Relaxed structures from a DFT study of V on Mo's site at the 1/2⟨111⟩ edge dislocation in Mo (Im-3m)

They can include metastable forms and reference structures, such as a clean host or a free molecule. Learned potentials proposed many of the starting structures, and made any amorphous part.

The defect in the dipole's cell (Mo608V), relaxed in PBEsol with the first 428 atoms held:
609
Lattice="39.4671 0 0 0.48 30.9928 -2.5555 0 0 7.6665" pbc="T T T"
Mo 19.166 15.548 -1.276
Mo 3.352 15.666 -1.283
Mo 16.553 15.688 -1.271
Mo 5.978 15.79 -1.285
Mo 13.926 15.808 -1.269
Mo 8.623 15.868 -1.281
Mo 11.278 15.875 -1.274
Mo 19.305 20.083 -1.265
Mo 3.249 20.169 -1.292
Mo 16.651 20.191 -1.264
Mo 5.921 20.255 -1.288
Mo 8.605 20.305 -1.281
Mo 11.294 20.31 -1.274
Mo 13.979 20.27 -1.267
Mo 19.516 24.539 -1.283
Mo 3.116 24.606 -1.279
Mo 16.776 24.633 -1.279
Mo 5.853 24.684 -1.278
Mo 8.585 24.732 -1.278
Mo 11.314 24.739 -1.277
Mo 14.043 24.704 -1.277
Mo 22.545 28.731 -1.287
Mo 39.632 28.833 -1.274
Mo 19.711 28.874 -1.284
Mo 2.982 28.958 -1.275
Mo 16.897 29.002 -1.282
Mo 5.782 29.067 -1.276
Mo 8.563 29.141 -1.276
Mo 14.105 29.103 -1.283
Mo 11.332 29.156 -1.281
Mo 7.921 9.15 -0.061
Mo 0.536 0.027 -0.001
Mo 17.433 0.123 -0.001
Mo 3.369 0.162 -0.002
Mo 6.193 0.287 -0.003
Mo 14.602 0.259 -0.001
Mo 8.998 0.365 -0.001
Mo 11.792 0.355 -0.001
Mo 26 4.092 0.002
Mo 28.751 4.053 -0.001
Mo 31.499 4.063 -0.003
Mo 34.255 4.121 -0.004
Mo 23.237 4.174 0.003
Mo 37.024 4.211 -0.005
Mo 0.342 4.321 -0.009
Mo 20.457 4.281 0.006
Mo 3.151 4.448 -0.015
Mo 17.654 4.41 0.012
Mo 6.005 4.602 -0.018
Mo 14.806 4.567 0.015
Mo 11.882 4.737 0
Mo 8.942 4.756 -0.001
Mo 26.061 8.509 -0.007
Mo 28.769 8.474 -0.003
Mo 31.477 8.481 0.001
Mo 34.185 8.527 0.005
Mo 23.36 8.578 -0.009
Mo 36.887 8.604 0.007
Mo 20.668 8.673 -0.008
Mo 39.581 8.703 0.005
Mo 2.783 8.817 0
Mo 17.996 8.785 -0.003
Mo 15.368 8.926 0.015
Mo 5.402 8.957 -0.021
Mo 10.372 9.237 0.008
Mo 23.472 13.054 -0.015
Mo 20.845 13.179 -0.012
Mo 39.395 13.207 0.009
Mo 2.541 13.349 0.006
Mo 18.233 13.32 -0.008
Mo 5.145 13.5 0.004
Mo 15.631 13.474 -0.004
Mo 7.76 13.626 0.002
Mo 13.021 13.609 -0.001
Mo 10.391 13.67 0
Mo 20.969 17.727 0.007
Mo 2.426 17.883 -0.013
Mo 18.353 17.864 0.012
Mo 5.066 17.995 -0.012
Mo 15.719 17.981 0.014
Mo 7.724 18.072 -0.007
Mo 10.396 18.096 0.002
Mo 13.065 18.064 0.01
Mo 15.813 22.448 0.007
Mo 18.508 22.36 0.006
Mo 4.986 22.452 -0.007
Mo 7.693 22.509 -0.004
Mo 10.401 22.529 0.001
Mo 13.109 22.507 0.004
Mo 21.483 26.634 -0.013
Mo 2.124 26.756 0.004
Mo 18.688 26.756 -0.007
Mo 4.898 26.854 0.002
Mo 7.657 26.924 0.001
Mo 10.407 26.95 0
Mo 13.156 26.926 -0.003
Mo 15.914 26.857 -0.004
Mo 24.531 30.783 -0.001
Mo 21.696 30.924 -0.001
Mo 38.594 30.931 -0.001
Mo 12.836 9.119 0.058
Mo 4.847 6.682 1.25
Mo 7.726 6.818 1.226
Mo 30.587 1.847 1.276
Mo 25.041 1.926 1.281
Mo 27.819 1.855 1.279
Mo 33.362 1.905 1.274
Mo 22.242 2.038 1.281
Mo 36.157 2.006 1.274
Mo 38.969 2.127 1.272
Mo 19.421 2.17 1.283
Mo 2.33 2.26 1.269
Mo 16.58 2.319 1.285
Mo 5.179 2.408 1.269
Mo 8.033 2.543 1.271
Mo 13.721 2.477 1.281
Mo 10.875 2.571 1.279
Mo 25.12 6.316 1.276
Mo 27.85 6.268 1.276
Mo 30.578 6.262 1.276
Mo 33.309 6.298 1.277
Mo 22.385 6.396 1.278
Mo 36.044 6.367 1.277
Mo 19.643 6.496 1.283
Mo 38.785 6.46 1.275
Mo 2.066 6.567 1.267
Mo 16.886 6.612 1.296
Mo 14.068 6.742 1.31
Mo 11.056 6.852 1.3
Mo 27.882 10.699 1.27
Mo 30.571 10.69 1.277
Mo 33.258 10.725 1.284
Mo 22.534 10.842 1.262
Mo 25.2 10.752 1.264
Mo 35.934 10.801 1.29
Mo 38.594 10.906 1.29
Mo 1.764 11.03 1.288
Mo 19.887 10.957 1.265
Mo 17.268 11.093 1.27
Mo 4.369 11.178 1.281
Mo 14.681 11.264 1.281
Mo 6.945 11.353 1.271
Mo 12.107 11.42 1.286
Mo 9.524 11.462 1.274
Mo 20.036 15.499 1.276
Mo 1.608 15.573 1.275
Mo 17.425 15.642 1.284
Mo 4.225 15.71 1.271
Mo 6.857 15.822 1.271
Mo 14.804 15.772 1.287
Mo 9.509 15.879 1.276
Mo 12.163 15.86 1.284
Mo 20.184 20.042 1.288
Mo 4.138 20.201 1.263
Mo 14.872 20.248 1.29
Mo 17.538 20.157 1.291
Mo 6.814 20.276 1.27
Mo 9.502 20.311 1.276
Mo 12.19 20.302 1.284
Mo 20.43 24.503 1.27
Mo 4.029 24.635 1.277
Mo 17.689 24.604 1.276
Mo 6.765 24.704 1.276
Mo 9.495 24.739 1.278
Mo 12.223 24.732 1.278
Mo 14.953 24.684 1.278
Mo 20.653 28.828 1.27
Mo 1.106 28.876 1.282
Mo 3.917 28.997 1.28
Mo 17.833 28.961 1.272
Mo 6.712 29.097 1.28
Mo 12.255 29.145 1.275
Mo 15.033 29.074 1.272
Mo 9.486 29.154 1.278
Mo 37.95 4.246 2.55
Mo 1.275 4.361 2.545
Mo 4.096 4.495 2.539
Mo 6.971 4.659 2.537
Mo 26.964 8.493 2.55
Mo 21.564 8.639 2.547
Mo 24.26 8.552 2.547
Mo 6.254 9.014 2.521
Mo 8.748 9.203 2.507
Mo 24.353 13.019 2.54
Mo 21.718 13.135 2.542
Mo 19.102 13.271 2.546
Mo 3.303 17.923 2.542
Mo 5.95 18.025 2.544
Mo 3.185 22.398 2.547
Mo 5.887 22.475 2.549
Mo 19.617 26.718 2.547
Mo 1.48 0.072 2.554
Mo 18.378 0.075 2.554
Mo 4.312 0.206 2.554
Mo 15.544 0.216 2.554
Mo 7.13 0.321 2.553
Mo 12.727 0.331 2.556
Mo 9.93 0.373 2.554
Mo 24.16 4.143 2.558
Mo 26.917 4.074 2.557
Mo 29.666 4.051 2.554
Mo 32.417 4.078 2.552
Mo 35.176 4.148 2.552
Mo 21.386 4.243 2.561
Mo 18.592 4.365 2.566
Mo 15.761 4.51 2.57
Mo 12.871 4.684 2.567
Mo 9.923 4.78 2.555
Mo 29.671 8.472 2.554
Mo 32.38 8.492 2.558
Mo 35.087 8.55 2.561
Mo 37.787 8.635 2.562
Mo 1.008 8.739 2.56
Mo 18.882 8.746 2.551
Mo 3.665 8.86 2.552
Mo 16.235 8.876 2.562
Mo 13.665 9.045 2.599
Mo 11.18 9.222 2.593
Mo 0.801 13.253 2.564
Mo 3.409 13.399 2.561
Mo 16.498 13.422 2.551
Mo 6.015 13.547 2.559
Mo 13.892 13.569 2.553
Mo 8.635 13.652 2.557
Mo 11.269 13.661 2.556
Mo 19.227 17.82 2.566
Mo 16.6 17.945 2.569
Mo 13.952 18.041 2.567
Mo 8.614 18.086 2.55
Mo 11.287 18.092 2.56
Mo 19.405 22.326 2.561
Mo 16.712 22.421 2.562
Mo 8.596 22.52 2.553
Mo 11.304 22.526 2.557
Mo 14.012 22.491 2.56
Mo 3.05 26.791 2.558
Mo 16.837 26.826 2.55
Mo 5.819 26.882 2.557
Mo 8.574 26.938 2.556
Mo 11.323 26.948 2.554
Mo 14.074 26.907 2.552
Mo 22.642 30.876 2.555
Mo 39.539 30.976 2.555
Mo 28.742 1.844 3.833
Mo 25.969 1.896 3.836
Mo 31.511 1.86 3.83
Mo 34.292 1.935 3.829
Mo 23.177 1.997 3.836
Mo 37.092 2.045 3.829
Mo 20.364 2.124 3.837
Mo 0.443 2.17 3.827
Mo 3.277 2.308 3.824
Mo 17.53 2.267 3.84
Mo 14.674 2.425 3.839
Mo 6.132 2.458 3.825
Mo 8.98 2.568 3.826
Mo 11.822 2.555 3.837
Mo 26.031 6.296 3.831
Mo 28.759 6.262 3.831
Mo 31.488 6.269 3.831
Mo 34.22 6.318 3.832
Mo 23.297 6.366 3.832
Mo 36.957 6.397 3.832
Mo 0.233 6.494 3.828
Mo 20.558 6.461 3.835
Mo 2.987 6.605 3.816
Mo 17.809 6.572 3.845
Mo 5.788 6.724 3.801
Mo 8.73 6.847 3.791
Mo 26.093 10.73 3.821
Mo 28.778 10.691 3.827
Mo 31.467 10.697 3.834
Mo 34.152 10.747 3.842
Mo 23.421 10.809 3.817
Mo 36.823 10.834 3.845
Mo 20.767 10.916 3.819
Mo 39.476 10.945 3.845
Mo 18.138 11.045 3.824
Mo 2.636 11.076 3.842
Mo 5.231 11.236 3.833
Mo 15.54 11.203 3.832
Mo 7.805 11.399 3.826
Mo 12.967 11.376 3.841
Mo 10.387 11.468 3.835
Mo 20.905 15.451 3.829
Mo 2.48 15.62 3.828
Mo 18.296 15.595 3.837
Mo 15.679 15.732 3.841
Mo 5.101 15.752 3.825
Mo 7.739 15.848 3.828
Mo 13.045 15.837 3.841
Mo 10.394 15.881 3.835
Mo 18.423 20.121 3.846
Mo 5.028 20.23 3.821
Mo 15.762 20.221 3.846
Mo 7.709 20.293 3.827
Mo 10.398 20.313 3.834
Mo 13.085 20.288 3.841
Mo 18.602 24.572 3.83
Mo 4.942 24.661 3.832
Mo 7.675 24.72 3.832
Mo 10.405 24.741 3.833
Mo 13.133 24.72 3.833
Mo 15.864 24.66 3.832
Mo 21.598 28.781 3.825
Mo 2.045 28.918 3.836
Mo 18.771 28.919 3.827
Mo 4.851 29.034 3.835
Mo 15.964 29.04 3.828
Mo 7.638 29.122 3.835
Mo 13.179 29.128 3.829
Mo 10.409 29.159 3.832
Mo 15.018 6.695 3.86
Mo 12.106 6.833 3.881
Mo 19.324 0.027 5.11
Mo 2.425 0.117 5.11
Mo 5.254 0.248 5.109
Mo 16.488 0.17 5.109
Mo 8.065 0.348 5.109
Mo 13.663 0.298 5.111
Mo 10.86 0.369 5.109
Mo 25.081 4.116 5.113
Mo 27.834 4.061 5.111
Mo 30.582 4.054 5.108
Mo 33.335 4.097 5.107
Mo 22.313 4.207 5.115
Mo 36.099 4.179 5.106
Mo 19.526 4.322 5.119
Mo 38.878 4.283 5.103
Mo 2.211 4.403 5.099
Mo 5.047 4.546 5.093
Mo 16.71 4.458 5.126
Mo 13.843 4.626 5.127
Mo 7.948 4.712 5.099
Mo 10.895 4.772 5.108
Mo 25.16 8.528 5.103
Mo 27.866 8.482 5.106
Mo 30.574 8.474 5.11
Mo 33.283 8.508 5.114
Mo 22.462 8.607 5.102
Mo 35.988 8.576 5.117
Mo 19.774 8.708 5.104
Mo 38.685 8.668 5.117
Mo 1.898 8.776 5.114
Mo 17.114 8.829 5.112
Mo 4.54 8.907 5.101
Mo 14.512 8.981 5.139
Mo 7.095 9.082 5.061
Mo 9.574 9.234 5.087
Mo 22.594 13.093 5.096
Mo 19.972 13.224 5.099
Mo 38.521 13.163 5.121
Mo 1.672 13.3 5.119
Mo 4.277 13.45 5.115
Mo 17.365 13.37 5.104
Mo 14.762 13.523 5.107
Mo 6.886 13.59 5.114
Mo 12.146 13.64 5.111
Mo 9.513 13.667 5.112
Mo 20.099 17.774 5.12
Mo 17.478 17.906 5.124
Mo 4.184 17.96 5.098
Mo 14.837 18.013 5.123
Mo 6.836 18.051 5.101
Mo 9.504 18.094 5.109
Mo 12.177 18.081 5.118
Mo 20.299 22.291 5.116
Mo 4.085 22.426 5.103
Mo 17.611 22.392 5.118
Mo 6.79 22.494 5.105
Mo 9.499 22.527 5.11
Mo 12.207 22.519 5.113
Mo 14.913 22.471 5.117
Mo 20.548 26.677 5.101
Mo 3.974 26.824 5.113
Mo 17.761 26.792 5.105
Mo 6.739 26.905 5.112
Mo 9.491 26.947 5.111
Mo 12.239 26.94 5.108
Mo 14.993 26.884 5.107
Mo 23.587 30.829 5.11
Mo 37.65 30.886 5.111
Mo 20.75 30.972 5.11
Mo 12.011 9.179 5.168
Mo 6.746 6.771 6.35
Mo 29.665 1.842 6.388
Mo 26.895 1.872 6.391
Mo 32.435 1.88 6.385
Mo 24.11 1.959 6.391
Mo 35.223 1.969 6.385
Mo 21.304 2.08 6.392
Mo 38.03 2.085 6.383
Mo 1.385 2.214 6.382
Mo 18.477 2.218 6.394
Mo 4.227 2.357 6.38
Mo 15.628 2.372 6.396
Mo 7.084 2.505 6.384
Mo 12.77 2.521 6.391
Mo 9.927 2.575 6.386
Mo 24.209 6.34 6.387
Mo 26.94 6.28 6.386
Mo 29.668 6.26 6.387
Mo 32.398 6.281 6.387
Mo 35.132 6.341 6.387
Mo 21.472 6.427 6.389
Mo 37.871 6.428 6.387
Mo 1.149 6.53 6.381
Mo 18.727 6.533 6.397
Mo 3.913 6.644 6.367
Mo 15.956 6.653 6.412
Mo 13.098 6.794 6.433
Mo 9.837 6.851 6.375
Mo 26.987 10.712 6.378
Mo 29.674 10.688 6.385
Mo 32.363 10.709 6.392
Mo 24.31 10.779 6.374
Mo 35.044 10.772 6.399
Mo 21.649 10.878 6.373
Mo 37.71 10.868 6.401
Mo 0.888 10.987 6.401
Mo 19.011 11 6.377
Mo 3.505 11.125 6.396
Mo 16.403 11.146 6.383
Mo 6.089 11.297 6.385
Mo 13.826 11.325 6.396
Mo 8.665 11.438 6.381
Mo 11.248 11.452 6.396
Mo 21.775 15.403 6.383
Mo 0.738 15.526 -1.28
Mo 29.698 19.54 -1.281
Mo 27.119 19.634 -1.288
Mo 32.268 19.606 -1.27
Mo 24.541 19.803 -1.278
Mo 34.837 19.768 -1.28
Mo 37.432 19.93 -1.288
Mo 21.938 19.955 -1.27
Mo 0.594 20.059 -1.292
Mo 27.964 24.166 -1.332
Mo 25.056 24.304 -1.307
Mo 22.266 24.425 -1.293
Mo 37.078 24.395 -1.261
Mo 39.836 24.508 -1.274
Mo 28.252 28.444 -1.283
Mo 31.092 28.426 -1.27
Mo 33.936 28.537 -1.271
Mo 25.4 28.575 -1.285
Mo 36.793 28.692 -1.27
Mo 31.349 24.092 -1.187
Mo 34.271 24.275 -1.249
Mo 28.785 12.91 -0.007
Mo 31.458 12.916 0.002
Mo 26.12 12.961 -0.014
Mo 34.122 12.977 0.009
Mo 36.768 13.08 0.011
Mo 28.806 17.344 -0.004
Mo 31.438 17.349 -0.005
Mo 26.184 17.437 -0.001
Mo 34.058 17.452 -0.006
Mo 23.577 17.581 0.002
Mo 36.662 17.605 -0.007
Mo 39.271 17.751 -0.011
V 31.337 21.748 0.044
Mo 28.959 21.799 -0.049
Mo 26.444 21.963 -0.048
Mo 33.768 21.992 0.031
Mo 23.849 22.126 -0.01
Mo 36.386 22.143 0.003
Mo 21.195 22.253 0.002
Mo 39.059 22.264 -0.006
Mo 2.284 22.367 -0.008
Mo 30.149 26.214 0.003
Mo 27.201 26.317 -0.014
Mo 33.092 26.334 0.021
Mo 24.312 26.49 -0.017
Mo 35.97 26.504 0.016
Mo 38.796 26.64 0.009
Mo 30.145 30.626 0
Mo 27.348 30.668 -0.001
Mo 32.942 30.678 0.002
Mo 35.76 30.794 0
Mo 26.006 24.256 1.239
Mo 27.91 15.144 1.269
Mo 30.563 15.123 1.276
Mo 25.269 15.231 1.267
Mo 33.215 15.18 1.282
Mo 35.847 15.292 1.283
Mo 22.648 15.359 1.27
Mo 38.463 15.431 1.279
Mo 27.976 19.59 1.264
Mo 30.555 19.551 1.269
Mo 33.124 19.649 1.276
Mo 25.401 19.743 1.27
Mo 35.698 19.826 1.27
Mo 22.809 19.908 1.282
Mo 38.305 19.975 1.265
Mo 1.476 20.098 1.263
Mo 29.008 24.151 1.255
Mo 32.321 24.155 1.322
Mo 35.214 24.315 1.305
Mo 23.189 24.386 1.257
Mo 38 24.434 1.286
Mo 1.286 24.542 1.279
Mo 29.199 28.426 1.275
Mo 26.353 28.523 1.273
Mo 32.037 28.453 1.285
Mo 34.89 28.59 1.286
Mo 23.494 28.68 1.269
Mo 37.742 28.741 1.284
Mo 27.007 12.937 2.544
Mo 29.685 17.336 2.549
Mo 37.53 17.655 2.546
Mo 0.676 17.797 2.544
Mo 29.723 21.775 2.523
Mo 27.255 21.888 2.49
Mo 24.716 22.075 2.535
Mo 0.487 22.3 2.549
Mo 25.267 26.433 2.538
Mo 22.42 26.588 2.541
Mo 29.676 12.906 2.552
Mo 32.348 12.93 2.56
Mo 35.006 13.007 2.565
Mo 37.646 13.12 2.566
Mo 27.056 17.397 2.552
Mo 32.314 17.374 2.55
Mo 24.445 17.531 2.556
Mo 34.927 17.502 2.55
Mo 21.841 17.681 2.561
Mo 32.155 21.838 2.599
Mo 34.664 22.043 2.573
Mo 22.081 22.213 2.555
Mo 37.283 22.186 2.553
Mo 31.125 26.237 2.559
Mo 28.188 26.263 2.556
Mo 34.056 26.391 2.574
Mo 36.917 26.552 2.569
Mo 39.729 26.68 2.562
Mo 28.282 30.645 2.555
Mo 31.075 30.634 2.556
Mo 25.472 30.74 2.554
Mo 33.879 30.713 2.558
Mo 36.704 30.839 2.555
Mo 28.794 15.127 3.826
Mo 31.449 15.136 3.834
Mo 26.147 15.196 3.822
Mo 34.095 15.212 3.839
Mo 23.52 15.313 3.824
Mo 36.72 15.337 3.837
Mo 39.334 15.478 3.833
Mo 28.83 19.553 3.821
Mo 31.41 19.562 3.833
Mo 26.255 19.681 3.823
Mo 33.985 19.702 3.832
Mo 23.675 19.857 3.835
Mo 36.565 19.878 3.825
Mo 21.063 19.999 3.842
Mo 39.182 20.017 3.82
Mo 2.361 20.135 3.818
Mo 30.226 24.141 3.849
Mo 26.973 24.207 3.787
Mo 24.119 24.345 3.806
Mo 21.347 24.465 3.823
Mo 38.92 24.472 3.839
Mo 2.201 24.574 3.833
Mo 30.146 28.423 3.837
Mo 27.305 28.478 3.83
Mo 32.984 28.49 3.84
Mo 24.446 28.628 3.825
Mo 35.843 28.642 3.841
Mo 38.687 28.787 3.839
Mo 33.312 24.221 3.871
Mo 36.152 24.357 3.855
Mo 28.077 21.826 5.045
Mo 27.895 12.921 5.101
Mo 30.567 12.907 5.111
Mo 25.235 12.988 5.096
Mo 33.236 12.951 5.118
Mo 35.889 13.041 5.122
Mo 30.558 17.334 5.106
Mo 27.929 17.365 5.108
Mo 33.184 17.416 5.108
Mo 25.314 17.483 5.112
Mo 22.71 17.631 5.115
Mo 35.795 17.553 5.105
Mo 38.4 17.704 5.101
Mo 1.55 17.841 5.099
Mo 30.509 21.763 5.141
Mo 25.573 22.022 5.083
Mo 35.523 22.094 5.122
Mo 22.965 22.171 5.107
Mo 38.167 22.227 5.108
Mo 1.386 22.335 5.103
Mo 29.18 26.223 5.117
Mo 32.113 26.271 5.131
Mo 26.229 26.374 5.094
Mo 23.364 26.541 5.094
Mo 35.018 26.451 5.127
Mo 37.858 26.597 5.122
Mo 1.194 26.719 5.116
Mo 29.214 30.63 5.112
Mo 26.411 30.701 5.11
Mo 32.007 30.65 5.113
Mo 34.819 30.753 5.112
Mo 32.968 21.911 5.166
Mo 29.679 15.122 6.384
Mo 27.027 15.166 6.379
Mo 32.333 15.154 6.391
Mo 24.393 15.27 6.379
Mo 34.971 15.252 6.394
Mo 37.592 15.384 6.391
